Relaxed structures from a DFT study of the Ir2Si-terminated MnP-type IrSi(101) / 7 atomic planes of N-terminated rock-salt TiN(111) / Ir2Si-terminated MnP-type IrSi(101) junction

They can include metastable forms and reference structures, such as a clean host or a free molecule. Learned potentials proposed many of the starting structures, and made any amorphous part.

One of the parted halves (47 Ir, 56 N, 47 Si and 42 Ti atoms), relaxed in r2SCAN with the first 48 atoms held:
192
Lattice="10.6633 0 0 2.5709 10.2032 0 0 0 46" pbc="T T F"
Ir 8.618 0.241 6.5
Ir 2.279 1.527 6.511
Ir 6.595 2.791 6.5
Ir 10.919 4.078 6.511
Ir 4.572 5.342 6.5
Ir 8.896 6.629 6.511
Ir 2.548 7.893 6.5
Ir 6.873 9.179 6.511
Si 10.549 1.719 6.714
Si 8.526 4.27 6.714
Si 6.503 6.821 6.714
Si 4.48 9.371 6.714
Si 4.74 1.365 7.24
Si 2.717 3.915 7.24
Si 11.357 6.466 7.24
Si 9.334 9.017 7.24
Si 7.28 1.259 8.22
Si 5.257 3.81 8.22
Si 3.234 6.361 8.22
Si 11.874 8.912 8.22
Si 1.472 0.905 8.746
Si 10.112 3.456 8.746
Si 8.089 6.006 8.746
Si 6.066 8.557 8.746
Ir 9.742 1.097 8.949
Ir 7.719 3.648 8.949
Ir 5.695 6.198 8.949
Ir 3.672 8.749 8.949
Ir 3.403 2.383 8.96
Ir 1.38 4.934 8.96
Ir 10.02 7.485 8.96
Ir 7.997 10.036 8.96
Ir 7.209 1.209 10.665
Ir 0.862 2.473 10.654
Ir 5.186 3.759 10.665
Ir 9.502 5.024 10.654
Ir 3.163 6.31 10.665
Ir 7.479 7.575 10.654
Ir 11.803 8.861 10.665
Ir 5.456 10.125 10.654
Si 4.816 1.401 10.868
Si 2.793 3.952 10.868
Si 11.433 6.502 10.868
Si 9.41 9.053 10.868
Si 9.671 1.046 11.394
Si 7.647 3.597 11.394
Si 5.624 6.148 11.394
Si 3.601 8.699 11.394
Si 1.63 0.983 12.352
Si 10.178 3.518 12.373
Si 8.13 6.041 12.386
Si 6.128 8.558 12.388
Si 6.497 0.516 12.876
Si 2.278 5.762 12.896
Si 11.007 8.279 12.922
Ir 4.071 0.634 13.042
Si 4.332 3.079 12.968
Ir 1.907 3.428 13.125
Ir 6.298 4.606 13.108
Ir 10.531 5.901 13.074
Ir 4.283 7.13 13.122
Ir 8.629 8.386 13.148
Ir 12.948 9.75 13.076
Ir 8.392 2.134 13.155
Ir 5.886 2.044 14.558
Ir 1.716 0.822 14.747
Si 10.003 1.228 14.75
Ir 12.313 7.355 14.712
Ir 3.375 4.967 14.949
Si 5.625 6.101 14.92
Ir 6.053 8.422 14.944
Si 3.68 8.771 14.871
Ir 10.458 9.875 14.879
Ir 8.019 6.034 14.995
Ir 10.018 3.706 15.127
Si 7.586 3.639 15.166
Si 10.507 5.947 15.445
Si 4.061 0.792 15.452
Si 1.74 3.283 15.531
Si 8.658 8.391 15.59
Si 4.49 3.236 16.079
Ir 9.161 1.43 16.884
Ir 2.49 8.503 16.903
Si 0.722 0.585 17.032
Si 2.946 6.145 17.026
Ir 10.515 7.571 16.975
Si 6.961 0.234 17.087
Ir 2.816 1.957 17.119
Ir 6.559 2.715 17.074
Ir 5.148 5.382 17.061
Si 4.871 7.841 17.074
Ir 7.244 9.562 17.058
Si 8.396 6.248 17.425
Si 9.924 3.644 17.532
N 8.767 4.744 18.354
N 1.446 0.847 18.679
N 11.216 3.735 18.729
N 2.695 5.882 18.742
N 7.79 7.287 18.73
N 9.837 9.685 18.729
N 3.514 2.955 18.801
N 10.634 6.736 18.827
N 4.981 8.132 18.794
N 4.419 0.089 18.91
N 9.293 1.662 18.924
N 5.796 5.216 18.916
N 12.719 8.864 18.89
N 6.501 2.272 18.98
Ti 5.194 3.511 19.686
Ti 3.169 1.298 19.842
Ti 2.301 4.212 19.765
Ti 4.477 6.373 19.78
Ti 12.251 7.205 19.845
Ti 9.457 8.003 19.752
Ti 3.691 9.339 19.79
Ti 11.514 10.145 19.786
Ti 6 0.648 19.948
Ti 10.949 2.075 19.941
Ti 10.212 5.087 19.903
Ti 6.599 8.584 19.855
Ti 8.08 2.734 20.014
Ti 7.331 5.726 19.988
N 10.552 0.353 21.136
N 4.798 1.811 21.148
N 1.93 2.537 21.114
N 4.018 4.71 21.064
N 11.841 5.468 21.11
N 6.113 6.902 21.133
N 3.278 7.63 21.107
N 11.046 8.403 21.114
N 8.201 9.091 21.142
N 5.318 9.818 21.124
N 7.697 1.099 21.177
N 9.741 3.306 21.171
N 6.894 4.003 21.179
N 8.98 6.202 21.158
Ti 3.575 3.04 22.31
Ti 5.679 5.2 22.345
Ti 2.77 5.942 22.335
Ti 4.898 8.08 22.342
Ti 4.383 0.086 22.435
Ti 1.534 0.825 22.364
Ti 9.348 1.568 22.412
Ti 6.443 2.341 22.411
Ti 11.399 3.751 22.36
Ti 8.568 4.466 22.432
Ti 10.607 6.659 22.356
Ti 7.799 7.371 22.38
Ti 12.699 8.871 22.36
Ti 9.835 9.592 22.355
N 6.029 0.604 23.506
N 3.179 1.32 23.48
N 10.987 2.051 23.504
N 8.108 2.792 23.525
N 5.233 3.516 23.5
N 2.395 4.255 23.475
N 10.194 4.985 23.507
N 7.325 5.705 23.498
N 4.454 6.43 23.468
N 12.276 7.168 23.482
N 9.41 7.908 23.498
N 6.539 8.625 23.479
N 3.675 9.335 23.471
N 11.482 10.073 23.504
Ti 10.53 0.298 25.04
Ti 4.803 1.763 25.038
Ti 1.942 2.486 25.024
Ti 4.014 4.673 25.002
Ti 11.823 5.409 25.028
Ti 6.091 6.859 25.024
Ti 3.226 7.586 25.01
Ti 11.033 8.325 25.024
Ti 8.172 9.056 25.045
Ti 5.302 9.773 25.033
Ti 7.666 1.036 25.055
Ti 9.746 3.217 25.069
Ti 6.878 3.951 25.06
Ti 8.959 6.139 25.055
N 4.381 0.084 25.792
N 1.528 0.809 25.783
N 9.325 1.537 25.806
N 6.453 2.272 25.805
N 3.591 3.004 25.775
N 11.408 3.73 25.788
N 8.535 4.462 25.81
N 5.66 5.191 25.782
N 2.811 5.916 25.774
N 10.617 6.65 25.787
N 7.741 7.375 25.787
N 4.881 8.095 25.771
N 12.687 8.826 25.784
N 9.823 9.561 25.797

One of the parted halves (48 Ir and 48 Si atoms), relaxed in r2SCAN with the first 48 atoms held:
96
Lattice="10.6633 0 0 2.5709 10.2032 0 0 0 46" pbc="T T F"
Si 6.762 0.958 33.543
Si 4.739 3.509 33.543
Si 2.716 6.06 33.543
Si 11.356 8.61 33.543
Si 0.953 0.604 34.069
Si 9.594 3.154 34.069
Si 7.57 5.705 34.069
Si 5.547 8.256 34.069
Ir 9.223 0.796 34.272
Ir 2.885 2.082 34.283
Ir 7.2 3.346 34.272
Ir 11.525 4.633 34.283
Ir 5.177 5.897 34.272
Ir 9.502 7.184 34.283
Ir 3.154 8.448 34.272
Ir 7.479 9.734 34.283
Ir 6.691 0.908 35.988
Ir 11.007 2.172 35.977
Ir 4.668 3.458 35.988
Ir 8.984 4.723 35.977
Ir 2.645 6.009 35.988
Ir 6.96 7.274 35.977
Ir 11.285 8.56 35.988
Ir 4.937 9.824 35.977
Si 4.298 1.1 36.191
Si 2.275 3.65 36.191
Si 10.915 6.201 36.191
Si 8.892 8.752 36.191
Si 9.152 0.745 36.717
Si 7.129 3.296 36.717
Si 5.106 5.847 36.717
Si 3.083 8.398 36.717
Si 1.029 0.64 37.697
Si 9.669 3.19 37.697
Si 7.646 5.741 37.697
Si 5.623 8.292 37.697
Si 5.884 0.285 38.223
Si 3.861 2.836 38.223
Si 1.837 5.387 38.223
Si 10.478 7.938 38.223
Ir 3.49 0.477 38.426
Ir 7.815 1.764 38.437
Ir 1.467 3.028 38.426
Ir 5.792 4.314 38.437
Ir 10.107 5.579 38.426
Ir 3.769 6.865 38.437
Ir 8.084 8.13 38.426
Ir 12.409 9.416 38.437
Ir 3.058 0.238 27.769
Ir 7.141 1.679 27.81
Si 4.846 1.806 27.813
Ir 0.953 2.663 27.805
Si 2.874 4.14 27.759
Ir 5.287 4.175 27.81
Ir 9.726 5.263 27.771
Ir 3.467 6.473 27.813
Si 11.714 6.59 27.798
Ir 7.808 7.955 27.81
Ir 12.179 8.859 27.817
Si 9.86 9.503 27.893
Si 5.943 6.526 28.217
Si 7.779 3.972 28.254
Si 3.896 8.895 28.269
Si 9.722 1.191 28.519
Si 1.721 1.195 29.385
Si 10.344 3.736 29.378
Si 8.494 6.394 29.36
Si 6.47 8.993 29.367
Si 6.507 0.938 29.937
Si 4.624 3.554 29.947
Si 11.302 8.414 29.937
Si 2.707 5.985 29.952
Ir 8.424 2.502 30.141
Ir 2.196 3.635 30.142
Ir 6.578 5.061 30.144
Ir 4.683 7.469 30.146
Ir 9 8.802 30.13
Ir 4.119 1.261 30.161
Ir 11.006 6.035 30.152
Ir 2.622 9.859 30.164
Ir 1.718 1.203 31.849
Ir 6.031 2.519 31.837
Ir 10.347 3.746 31.84
Ir 4.05 5.046 31.832
Ir 8.421 6.342 31.82
Ir 2.051 7.547 31.841
Ir 6.397 8.913 31.817
Ir 10.675 10.134 31.836
Si 9.996 1.395 31.978
Si 7.975 3.99 32.048
Si 3.985 9.047 32.05
Si 6.011 6.542 32.054
Si 4.209 1.072 32.58
Si 2.179 3.6 32.576
Si 10.844 6.151 32.577
Si 8.817 8.714 32.569
